Relaxed structures: Pna21 ZnGeN2(010) on Pmc21 InGaN2(010) [wurtzite (10-10)]

2 cells of ZnGeN2(010) on 3 of InGaN2(010), with [100] along [001]; the film is strained by +0.2% and −3.3% in the plane and +1.1% along its normal. The learned potential PET-MAD placed the film on the substrate, for up to three pairs of terminations. DFT then relaxed up to 6 Å on each side of the interface, with the rest of the substrate held and the rest of the film rigid, and the same atoms of each slab alone.

The interface (24 Ga, 24 Ge, 24 In, 96 N and 24 Zn atoms), relaxed in r2SCAN+rVV10:
192
Lattice="0 5.4497 0 -10.0234 0 0 0 0 56" pbc="T T F"
N -8.353 3.511 7.239
N -5.012 3.511 7.239
N -1.671 3.511 7.239
Ga -8.356 5.277 7.604
Ga -5.015 5.277 7.604
Ga -1.673 5.277 7.604
N -6.685 0.595 8.187
N -3.344 0.595 8.187
N -0.003 0.595 8.187
In -6.681 2.744 8.186
In -3.34 2.744 8.186
In 0.001 2.744 8.186
N -6.684 3.261 10.349
N -3.343 3.261 10.349
N -0.002 3.261 10.349
In -6.685 5.421 10.339
In -3.344 5.421 10.339
In -0.003 5.421 10.339
Ga -8.354 2.728 11.251
Ga -5.013 2.728 11.251
Ga -1.671 2.728 11.251
N -8.355 0.78 11.362
N -5.014 0.78 11.362
N -1.673 0.78 11.362
N -8.353 3.499 13.04
N -5.012 3.499 13.04
N -1.671 3.499 13.04
Ga -8.353 5.442 13.139
Ga -5.012 5.442 13.139
Ga -1.671 5.442 13.139
N -6.682 0.553 14.048
N -3.341 0.553 14.048
N 0 0.553 14.048
In -6.682 2.724 14.114
In -3.341 2.724 14.114
In 0 2.724 14.114
In -6.682 5.449 16.138
In -3.341 5.449 16.138
In 0 5.449 16.138
N -6.682 3.278 16.203
N -3.341 3.278 16.203
N 0 3.278 16.203
Ga -8.353 2.717 17.112
Ga -5.012 2.717 17.112
Ga -1.671 2.717 17.112
N -8.353 0.774 17.211
N -5.012 0.774 17.211
N -1.671 0.774 17.211
N -8.353 3.499 18.889
N -5.012 3.499 18.889
N -1.671 3.499 18.889
Ga -8.353 5.442 18.988
Ga -5.012 5.442 18.988
Ga -1.671 5.442 18.988
N -6.682 0.553 19.896
N -3.341 0.553 19.896
N 0 0.553 19.896
In -6.682 2.724 19.962
In -3.341 2.724 19.962
In 0 2.724 19.962
In -6.682 5.449 21.986
In -3.341 5.449 21.986
In 0 5.449 21.986
N -6.682 3.278 22.052
N -3.341 3.278 22.052
N 0 3.278 22.052
Ga -8.353 2.717 22.961
Ga -5.012 2.717 22.961
Ga -1.671 2.717 22.961
N -8.353 0.774 23.06
N -5.012 0.774 23.06
N -1.671 0.774 23.06
N -8.263 3.498 24.743
N -1.68 3.504 24.717
N -5.099 3.496 24.754
Ga -1.671 5.441 24.807
Ga -8.28 5.443 24.856
Ga -5.078 5.445 24.859
N -9.986 0.552 25.615
N -3.375 0.553 25.639
In -9.983 2.694 25.659
In -3.387 2.701 25.692
N -6.673 0.529 25.969
In -6.69 2.729 26.004
In -10.002 0.007 27.674
In -3.346 0.012 27.701
N -9.978 3.331 27.712
N -3.394 3.324 27.776
Ga -1.663 2.664 28.239
N -6.7 3.224 28.213
In -6.643 5.444 28.292
N -1.651 0.896 28.426
Ga -8.564 2.709 28.924
Ga -4.828 2.658 28.948
N -8.553 0.772 29.006
N -4.769 0.716 29.134
N -9.292 3.547 30.541
N -4.529 3.502 30.627
Ge -8.773 5.341 30.692
Ge -4.025 5.286 30.72
Zn -1.228 3.567 30.913
N -2.217 5.225 30.935
N -7 5.317 30.996
Zn -6.398 3.506 31.128
N -9.618 0.643 32.159
N -4.568 0.665 32.294
Ge -1.447 0.668 32.31
Zn -8.96 2.555 32.324
Zn -3.896 2.569 32.295
N -1.902 2.468 32.449
Ge -6.388 0.688 32.475
N -6.991 2.423 32.606
N -1.881 5.207 33.9
Ge -1.398 3.42 33.988
N -6.944 5.189 33.971
Zn -8.957 5.293 33.96
Zn -3.885 5.28 33.997
N -9.582 3.357 34.078
Ge -6.405 3.425 34.065
N -4.564 3.36 34.083
N -2.06 2.642 35.516
Zn -6.416 0.727 35.634
Zn -1.405 0.723 35.604
Ge -8.917 2.581 35.62
N -7.079 2.631 35.565
Ge -3.896 2.581 35.618
N -9.43 0.806 35.717
N -4.418 0.806 35.717
N -9.43 3.53 37.133
N -4.418 3.53 37.133
Zn -6.42 3.45 37.249
Zn -1.408 3.45 37.249
Ge -8.91 5.308 37.23
Ge -3.899 5.308 37.23
N -7.071 5.371 37.333
N -2.06 5.371 37.333
N -9.577 0.635 38.763
N -4.565 0.635 38.763
Zn -8.927 2.556 38.846
Zn -3.915 2.556 38.846
Ge -6.404 0.697 38.866
Ge -1.392 0.697 38.866
N -6.923 2.475 38.963
N -1.912 2.475 38.963
N -6.924 5.2 40.379
N -1.912 5.2 40.379
Ge -6.404 3.422 40.476
Ge -1.393 3.422 40.476
Zn -8.926 5.28 40.496
Zn -3.914 5.28 40.496
N -9.578 3.359 40.579
N -4.566 3.359 40.579
N -7.072 2.646 42.009
N -2.06 2.646 42.009
Zn -6.42 0.725 42.092
Zn -1.409 0.725 42.092
Ge -8.91 2.583 42.112
Ge -3.898 2.583 42.112
N -9.43 0.806 42.21
N -4.418 0.806 42.21
N -9.43 3.53 43.625
N -4.418 3.53 43.625
Zn -6.42 3.45 43.742
Zn -1.408 3.45 43.742
Ge -8.91 5.308 43.722
Ge -3.899 5.308 43.722
N -7.071 5.371 43.825
N -2.06 5.371 43.825
N -9.569 0.626 45.264
N -4.558 0.626 45.264
Ge -6.396 0.692 45.349
Ge -1.385 0.692 45.349
Zn -8.923 2.547 45.297
Zn -3.911 2.547 45.297
N -6.92 2.472 45.449
N -1.908 2.472 45.449
N -6.919 5.195 46.869
N -1.907 5.195 46.869
Ge -6.415 3.423 46.977
Ge -1.403 3.423 46.977
Zn -8.914 5.249 47.043
Zn -3.902 5.249 47.043
N -9.588 3.373 47.075
N -4.576 3.373 47.075
Ge -8.818 2.292 48.32
Ge -3.806 2.292 48.32
Zn -6.284 0.813 48.463
Zn -1.272 0.813 48.463
N -7.081 2.619 48.484
N -2.069 2.619 48.484
N -9.425 0.715 48.777
N -4.414 0.715 48.777

The strained slab of Pna21 ZnGeN2(010) alone (24 Ge, 48 N and 24 Zn atoms), relaxed in r2SCAN+rVV10:
96
Lattice="0 5.4497 0 -10.0234 0 0 0 0 32" pbc="T T F"
N -9.414 3.429 6.893
N -4.402 3.429 6.893
Zn -6.281 3.525 7.205
Zn -1.269 3.525 7.205
N -7.075 5.336 7.191
N -2.063 5.336 7.191
Ge -8.817 5.02 7.33
Ge -3.805 5.02 7.33
N -9.582 0.643 8.603
N -4.57 0.643 8.603
Zn -8.914 2.522 8.624
Zn -3.902 2.522 8.624
Ge -6.411 0.695 8.693
Ge -1.399 0.695 8.692
N -6.923 2.465 8.805
N -1.911 2.465 8.805
N -6.917 5.196 10.227
N -1.905 5.196 10.227
Ge -6.395 3.416 10.32
Ge -1.383 3.416 10.32
N -9.568 3.35 10.408
N -4.556 3.35 10.408
Zn -8.919 5.27 10.363
Zn -3.907 5.27 10.363
N -7.067 2.641 11.85
N -2.055 2.641 11.85
Zn -6.417 0.723 11.931
Zn -1.406 0.723 11.931
Ge -8.905 2.583 11.944
Ge -3.893 2.583 11.945
N -9.427 0.805 12.044
N -4.416 0.805 12.044
N -9.427 3.53 13.46
N -4.416 3.53 13.46
Zn -6.417 3.449 13.577
Zn -1.405 3.449 13.577
Ge -8.908 5.307 13.557
Ge -3.896 5.307 13.557
N -7.069 5.371 13.66
N -2.057 5.371 13.66
N -9.574 0.634 15.091
N -4.562 0.634 15.091
Ge -6.401 0.697 15.193
Ge -1.389 0.697 15.193
Zn -8.924 2.556 15.174
Zn -3.912 2.556 15.174
N -6.92 2.475 15.29
N -1.909 2.475 15.29
N -6.921 5.199 16.706
N -1.909 5.199 16.706
Ge -6.402 3.422 16.804
Ge -1.39 3.422 16.804
Zn -8.923 5.28 16.823
Zn -3.912 5.28 16.823
N -9.575 3.359 16.907
N -4.563 3.359 16.907
N -7.069 2.645 18.336
N -2.057 2.645 18.336
Zn -6.418 0.725 18.42
Zn -1.406 0.725 18.42
Ge -8.907 2.582 18.439
Ge -3.895 2.582 18.439
N -9.427 0.805 18.537
N -4.416 0.805 18.537
N -9.427 3.53 19.952
N -4.416 3.53 19.952
Ge -8.908 5.307 20.05
Ge -3.896 5.307 20.05
Zn -6.417 3.449 20.069
Zn -1.405 3.449 20.069
N -7.069 5.371 20.152
N -2.057 5.371 20.152
N -9.566 0.625 21.591
N -4.555 0.625 21.591
Zn -8.92 2.546 21.624
Zn -3.909 2.546 21.624
Ge -6.393 0.691 21.677
Ge -1.382 0.691 21.677
N -6.917 2.471 21.776
N -1.905 2.471 21.776
N -6.916 5.194 23.197
N -1.905 5.194 23.197
Ge -6.412 3.422 23.305
Ge -1.4 3.422 23.305
N -9.585 3.373 23.402
N -4.573 3.373 23.402
Zn -8.911 5.248 23.371
Zn -3.899 5.248 23.371
Ge -8.815 2.292 24.648
Ge -3.803 2.292 24.648
Zn -6.281 0.812 24.791
Zn -1.27 0.812 24.791
N -7.078 2.619 24.812
N -2.067 2.619 24.812
N -9.422 0.715 25.105
N -4.411 0.715 25.105

The interface (24 Ga, 24 Ge, 24 In, 96 N and 24 Zn atoms), relaxed in r2SCAN+rVV10:
192
Lattice="0 5.4497 0 -10.0234 0 0 0 0 56" pbc="T T F"
N -10.022 3.218 7.461
N -6.681 3.218 7.461
N -3.34 3.218 7.461
In -6.683 5.247 7.687
In -3.342 5.247 7.687
In -0.001 5.247 7.687
Ga -8.351 2.714 8.3
Ga -5.01 2.714 8.3
Ga -1.669 2.714 8.3
N -8.354 0.776 8.502
N -5.013 0.776 8.502
N -1.672 0.776 8.502
N -8.353 3.503 10.153
N -5.012 3.503 10.153
N -1.671 3.503 10.153
Ga -8.353 5.433 10.325
Ga -5.011 5.433 10.325
Ga -1.67 5.433 10.325
N -6.682 0.567 11.177
N -3.341 0.567 11.177
N 0 0.567 11.177
In -6.682 2.741 11.222
In -3.341 2.741 11.222
In 0 2.741 11.222
N -6.682 3.278 13.325
N -3.341 3.278 13.325
N 0 3.278 13.325
In -6.682 5.449 13.259
In -3.341 5.449 13.259
In 0 5.449 13.259
Ga -8.353 2.717 14.234
Ga -5.012 2.717 14.234
Ga -1.671 2.717 14.234
N -8.353 0.774 14.332
N -5.012 0.774 14.332
N -1.671 0.774 14.332
N -8.353 3.499 16.01
N -5.012 3.499 16.01
N -1.671 3.499 16.01
Ga -8.353 5.442 16.109
Ga -5.012 5.442 16.109
Ga -1.671 5.442 16.109
N -6.682 0.553 17.018
N -3.341 0.553 17.018
N 0 0.553 17.018
In -6.682 2.724 17.084
In -3.341 2.724 17.084
In 0 2.724 17.084
In -6.682 5.449 19.107
In -3.341 5.449 19.107
In 0 5.449 19.107
N -6.682 3.278 19.173
N -3.341 3.278 19.173
N 0 3.278 19.173
Ga -8.353 2.717 20.082
Ga -5.012 2.717 20.082
Ga -1.671 2.717 20.082
N -8.353 0.774 20.181
N -5.012 0.774 20.181
N -1.671 0.774 20.181
N -8.353 3.499 21.859
N -5.012 3.499 21.859
N -1.671 3.499 21.859
Ga -8.353 5.442 21.957
Ga -5.012 5.442 21.957
Ga -1.671 5.442 21.957
N -6.682 0.553 22.866
N -3.341 0.553 22.866
N 0 0.553 22.866
In -6.682 2.724 22.932
In -3.341 2.724 22.932
In 0 2.724 22.932
In -10.002 5.427 24.901
In -6.625 0.016 25.036
In -3.422 0.008 24.992
N -10.017 3.278 24.967
N -6.617 3.279 25.027
N -3.405 3.279 25.023
Ga -8.333 2.719 25.837
Ga -1.684 2.712 25.804
N -1.663 0.781 25.911
N -8.376 0.787 26.001
Ga -5.011 2.728 26.056
N -4.994 0.777 26.309
N -8.348 3.53 27.529
N -1.675 3.502 27.513
Ga -1.605 5.405 27.617
Ga -8.439 5.42 27.754
N -5 3.524 27.936
Ga -4.972 0.042 28.25
In -0.018 2.674 28.637
N -0.062 0.479 28.7
In -3.176 2.733 28.748
N -6.955 0.65 28.776
N -3.013 0.584 28.811
In -6.846 2.807 28.791
N -0.336 0.167 30.169
Ge -2.195 0.078 30.434
N -5.087 0.193 30.537
Ge -6.878 0.122 30.569
N -2.679 3.718 30.686
Zn -9.549 3.812 30.7
N -7.476 3.797 30.697
Zn -4.58 3.909 31.043
Zn -9.631 1.036 31.932
N -2.506 1.011 32.029
N -7.631 1.052 32.007
Zn -4.51 0.96 32.25
Ge -7.087 2.81 32.223
Ge -2.035 2.798 32.171
N -0.22 2.933 32.346
N -5.259 2.796 32.438
N -7.745 3.603 33.739
N -2.723 3.575 33.713
Zn -7.104 0.082 33.769
Zn -2.045 0.051 33.788
N -0.045 0.035 33.867
Ge -4.555 3.649 33.913
Ge -9.582 3.695 33.867
N -5.088 5.422 33.946
Ge -9.568 0.943 35.417
Ge -4.553 0.926 35.446
N -5.084 2.695 35.389
N -0.065 2.722 35.362
N -7.727 0.871 35.533
N -2.715 0.871 35.533
Zn -7.089 2.789 35.463
Zn -2.059 2.787 35.457
N -5.22 0.157 36.964
N -0.209 0.157 36.964
Zn -9.582 3.685 37.047
Zn -4.57 3.685 37.047
Ge -7.059 0.095 37.066
Ge -2.047 0.095 37.066
N -7.578 3.767 37.163
N -2.567 3.767 37.163
N -7.579 1.042 38.579
N -2.567 1.042 38.579
Zn -9.581 0.961 38.697
Zn -4.57 0.961 38.697
Ge -7.06 2.819 38.677
Ge -2.048 2.819 38.677
N -5.221 2.882 38.78
N -0.209 2.882 38.78
N -7.727 3.596 40.209
N -2.715 3.596 40.209
Zn -7.076 0.067 40.293
Zn -2.064 0.067 40.293
Ge -9.565 3.659 40.312
Ge -4.553 3.659 40.312
N -5.074 5.436 40.41
N -0.062 5.436 40.41
N -5.074 2.711 41.826
N -0.062 2.711 41.826
Ge -9.566 0.934 41.923
Ge -4.554 0.934 41.923
Zn -7.075 2.792 41.943
Zn -2.063 2.792 41.943
N -7.727 0.871 42.026
N -2.715 0.871 42.026
N -5.22 0.157 43.456
N -0.209 0.157 43.456
Zn -9.582 3.685 43.539
Zn -4.57 3.685 43.539
Ge -7.059 0.095 43.559
Ge -2.047 0.095 43.559
N -7.578 3.767 43.656
N -2.567 3.767 43.656
Zn -9.574 0.977 45.15
N -7.571 1.034 45.081
Zn -4.563 0.977 45.15
N -2.559 1.034 45.081
Ge -7.051 2.817 45.154
Ge -2.039 2.817 45.154
N -5.212 2.893 45.269
N -0.2 2.893 45.269
N -7.716 3.585 46.7
N -2.705 3.585 46.7
Zn -7.071 0.032 46.848
Zn -2.059 0.032 46.848
Ge -9.551 3.665 46.814
Ge -4.54 3.665 46.814
N -5.092 5.428 46.913
N -0.08 5.428 46.913
Ge -9.353 1.08 48.166
Ge -4.342 1.08 48.166
Zn -6.967 2.555 48.256
Zn -1.956 2.555 48.256
N -5.07 2.723 48.312
N -0.058 2.723 48.312
N -7.691 0.806 48.591
N -2.679 0.806 48.591

The strained slab of Pna21 ZnGeN2(010) alone (24 Ge, 48 N and 24 Zn atoms), relaxed in r2SCAN+rVV10:
96
Lattice="0 5.4497 0 -10.0234 0 0 0 0 32" pbc="T T F"
N -5.186 0.105 6.91
N -0.175 0.105 6.91
N -7.583 3.645 7.19
N -2.571 3.645 7.19
Zn -9.49 3.792 7.221
Zn -4.479 3.792 7.221
Ge -6.86 5.295 7.314
Ge -1.848 5.295 7.314
Zn -9.583 0.886 8.637
N -7.601 0.939 8.594
Zn -4.571 0.886 8.637
N -2.589 0.939 8.594
Ge -7.055 2.703 8.68
Ge -2.043 2.703 8.68
N -5.22 2.779 8.803
N -0.209 2.779 8.803
N -7.726 3.475 10.233
N -2.714 3.475 10.233
Ge -9.564 3.554 10.34
Ge -4.553 3.554 10.34
Zn -7.077 5.39 10.336
Zn -2.066 5.39 10.336
N -5.074 5.335 10.414
N -0.062 5.335 10.414
N -5.079 2.603 11.846
N -0.068 2.603 11.846
Ge -9.573 0.826 11.929
Ge -4.561 0.826 11.929
N -7.733 0.765 12.037
N -2.722 0.765 12.037
Zn -7.079 2.682 11.959
Zn -2.068 2.682 11.959
N -5.227 0.052 13.467
N -0.215 0.052 13.467
Zn -9.588 3.579 13.55
Zn -4.577 3.579 13.55
Ge -7.065 5.439 13.569
Ge -2.054 5.439 13.569
N -7.585 3.661 13.666
N -2.573 3.661 13.666
N -7.585 0.936 15.083
N -2.574 0.936 15.083
Zn -9.588 0.855 15.2
Zn -4.576 0.855 15.2
Ge -7.066 2.714 15.18
Ge -2.054 2.714 15.18
N -5.228 2.777 15.283
N -0.216 2.777 15.283
N -7.733 3.49 16.712
N -2.722 3.49 16.712
Ge -9.572 3.553 16.815
Ge -4.56 3.553 16.815
Zn -7.082 5.411 16.796
Zn -2.07 5.411 16.796
N -5.08 5.33 16.913
N -0.069 5.33 16.913
N -5.08 2.606 18.329
N -0.068 2.606 18.329
Ge -9.572 0.828 18.426
Ge -4.56 0.828 18.426
Zn -7.081 2.686 18.446
Zn -2.07 2.686 18.446
N -7.733 0.765 18.529
N -2.722 0.765 18.529
N -5.227 0.052 19.96
N -0.215 0.052 19.96
Zn -9.588 3.579 20.043
Zn -4.577 3.579 20.043
Ge -7.065 5.439 20.062
Ge -2.054 5.439 20.062
N -7.585 3.661 20.159
N -2.573 3.661 20.159
N -7.577 0.928 21.584
N -2.566 0.928 21.584
Zn -9.581 0.871 21.653
Zn -4.569 0.871 21.653
Ge -7.057 2.711 21.658
Ge -2.045 2.711 21.658
N -5.219 2.787 21.772
N -0.207 2.787 21.772
N -7.723 3.479 23.203
N -2.711 3.479 23.203
Ge -9.558 3.56 23.317
Ge -4.546 3.56 23.317
N -5.098 5.323 23.416
N -0.086 5.323 23.416
Zn -7.077 5.376 23.351
Zn -2.066 5.376 23.351
Ge -9.36 0.974 24.669
Ge -4.348 0.974 24.669
Zn -6.974 2.449 24.759
Zn -1.962 2.449 24.759
N -5.076 2.617 24.815
N -0.064 2.617 24.815
N -7.697 0.701 25.095
N -2.686 0.701 25.095

The interface (24 Ga, 24 Ge, 24 In, 96 N and 24 Zn atoms), relaxed in r2SCAN+rVV10:
192
Lattice="0 5.4497 0 -10.0234 0 0 0 0 56" pbc="T T F"
N -10.022 3.218 7.334
N -6.681 3.218 7.334
N -3.34 3.218 7.334
In -6.683 5.247 7.56
In -3.342 5.247 7.56
In -0.001 5.247 7.56
Ga -8.351 2.714 8.173
Ga -5.01 2.714 8.173
Ga -1.669 2.714 8.173
N -8.354 0.776 8.375
N -5.013 0.776 8.375
N -1.672 0.776 8.375
N -8.353 3.503 10.026
N -5.012 3.503 10.026
N -1.671 3.503 10.026
Ga -8.353 5.433 10.198
Ga -5.011 5.433 10.198
Ga -1.67 5.433 10.198
N -6.682 0.567 11.05
N -3.341 0.567 11.05
N 0 0.567 11.05
In -6.682 2.741 11.095
In -3.341 2.741 11.095
In 0 2.741 11.095
In -6.682 5.449 13.132
In -3.341 5.449 13.132
In 0 5.449 13.132
N -6.682 3.278 13.197
N -3.341 3.278 13.197
N 0 3.278 13.197
Ga -8.353 2.717 14.107
Ga -5.012 2.717 14.107
Ga -1.671 2.717 14.107
N -8.353 0.774 14.205
N -5.012 0.774 14.205
N -1.671 0.774 14.205
N -8.353 3.499 15.883
N -5.012 3.499 15.883
N -1.671 3.499 15.883
Ga -8.353 5.442 15.982
Ga -5.012 5.442 15.982
Ga -1.671 5.442 15.982
N -6.682 0.553 16.891
N -3.341 0.553 16.891
N 0 0.553 16.891
In -6.682 2.724 16.956
In -3.341 2.724 16.956
In 0 2.724 16.956
N -6.682 3.278 19.046
N -3.341 3.278 19.046
N 0 3.278 19.046
In -6.682 5.449 18.98
In -3.341 5.449 18.98
In 0 5.449 18.98
Ga -8.353 2.717 19.955
Ga -5.012 2.717 19.955
Ga -1.671 2.717 19.955
N -8.353 0.774 20.054
N -5.012 0.774 20.054
N -1.671 0.774 20.054
N -8.353 3.499 21.731
N -5.012 3.499 21.731
N -1.671 3.499 21.731
Ga -8.353 5.442 21.83
Ga -5.012 5.442 21.83
Ga -1.671 5.442 21.83
N -6.682 0.553 22.739
N -3.341 0.553 22.739
N 0 0.553 22.739
In -6.682 2.724 22.805
In -3.341 2.724 22.805
In 0 2.724 22.805
In -9.932 0.005 24.846
In -3.349 0.019 24.82
In -6.754 0.007 24.854
N -9.947 3.286 24.888
N -6.748 3.284 24.909
N -3.353 3.297 24.862
Ga -5.048 2.73 25.719
Ga -1.632 2.731 25.678
N -5.067 0.797 25.824
N -1.613 0.804 25.763
Ga -8.36 2.718 25.925
N -8.341 0.767 26.145
N -1.619 3.563 27.399
Ga -1.689 0.037 27.548
N -5.054 3.552 27.473
Ga -4.974 0.035 27.617
N -8.371 3.483 27.772
Ga -8.339 5.436 27.989
N -3.312 0.672 28.226
In -3.316 2.694 28.273
N -0.195 0.574 28.705
In -6.577 2.685 28.688
In -0.148 2.743 28.7
N -6.485 0.525 28.828
N -1.076 3.598 30.469
Ge -0.493 5.377 30.514
N -6.253 3.543 30.588
Ge -5.798 5.332 30.578
N -3.995 5.352 30.833
Zn -3.011 3.703 30.872
N -8.755 5.412 30.879
Zn -8.112 3.617 31.076
N -1.347 0.713 31.996
N -6.343 0.735 32.158
Ge -3.198 0.767 32.206
Zn -5.648 2.622 32.239
Zn -0.702 2.621 32.229
Ge -8.159 0.775 32.37
N -3.656 2.56 32.375
N -8.757 2.514 32.514
N -3.631 5.3 33.799
Zn -0.694 5.377 33.84
Ge -3.15 3.513 33.906
N -8.705 5.276 33.872
Zn -5.644 5.365 33.878
N -6.325 3.445 33.996
N -1.313 3.441 33.984
Ge -8.166 3.512 33.975
N -3.818 2.728 35.425
Zn -8.173 0.81 35.536
Zn -3.161 0.81 35.508
N -8.836 2.714 35.471
Ge -5.653 2.665 35.526
Ge -0.65 2.664 35.525
N -6.175 0.89 35.619
N -1.163 0.89 35.619
N -6.175 3.614 37.035
N -1.163 3.614 37.035
Ge -5.655 5.391 37.132
Ge -0.643 5.391 37.132
N -8.828 0.005 37.235
N -3.816 0.005 37.235
Zn -8.176 3.533 37.151
Zn -3.164 3.533 37.151
N -6.321 0.718 38.665
N -1.31 0.718 38.665
Zn -5.671 2.64 38.748
Zn -0.659 2.64 38.748
Ge -8.16 0.781 38.767
Ge -3.148 0.781 38.767
N -8.679 2.559 38.865
N -3.668 2.559 38.865
N -8.68 5.284 40.281
N -3.668 5.284 40.281
Ge -8.161 3.506 40.378
Ge -3.149 3.506 40.378
Zn -5.671 5.364 40.398
Zn -0.659 5.364 40.398
N -6.322 3.443 40.481
N -1.31 3.443 40.481
N -8.828 2.729 41.911
N -3.816 2.729 41.911
Zn -8.176 0.809 41.994
Zn -3.165 0.809 41.994
Ge -5.654 2.667 42.014
Ge -0.643 2.667 42.014
N -6.175 0.89 42.112
N -1.163 0.89 42.112
N -6.175 3.614 43.527
N -1.163 3.614 43.527
Zn -8.176 3.533 43.644
Zn -3.164 3.533 43.644
Ge -5.655 5.391 43.624
Ge -0.643 5.391 43.624
N -8.828 0.005 43.727
N -3.816 0.005 43.727
N -6.314 0.71 45.166
N -1.302 0.71 45.166
Zn -5.668 2.631 45.199
Zn -0.656 2.631 45.199
Ge -8.152 0.776 45.251
Ge -3.141 0.776 45.251
N -8.676 2.556 45.351
N -3.664 2.556 45.351
N -8.675 5.278 46.771
N -3.664 5.278 46.771
Ge -8.171 3.507 46.879
Ge -3.159 3.507 46.879
Zn -5.658 5.332 46.945
Zn -0.647 5.332 46.945
N -6.332 3.457 46.977
N -1.32 3.457 46.977
Ge -5.562 2.376 48.222
Ge -0.55 2.376 48.222
Zn -8.04 0.897 48.365
Zn -3.028 0.897 48.365
N -8.837 2.703 48.386
N -3.826 2.703 48.386
N -6.17 0.799 48.679
N -1.158 0.799 48.679
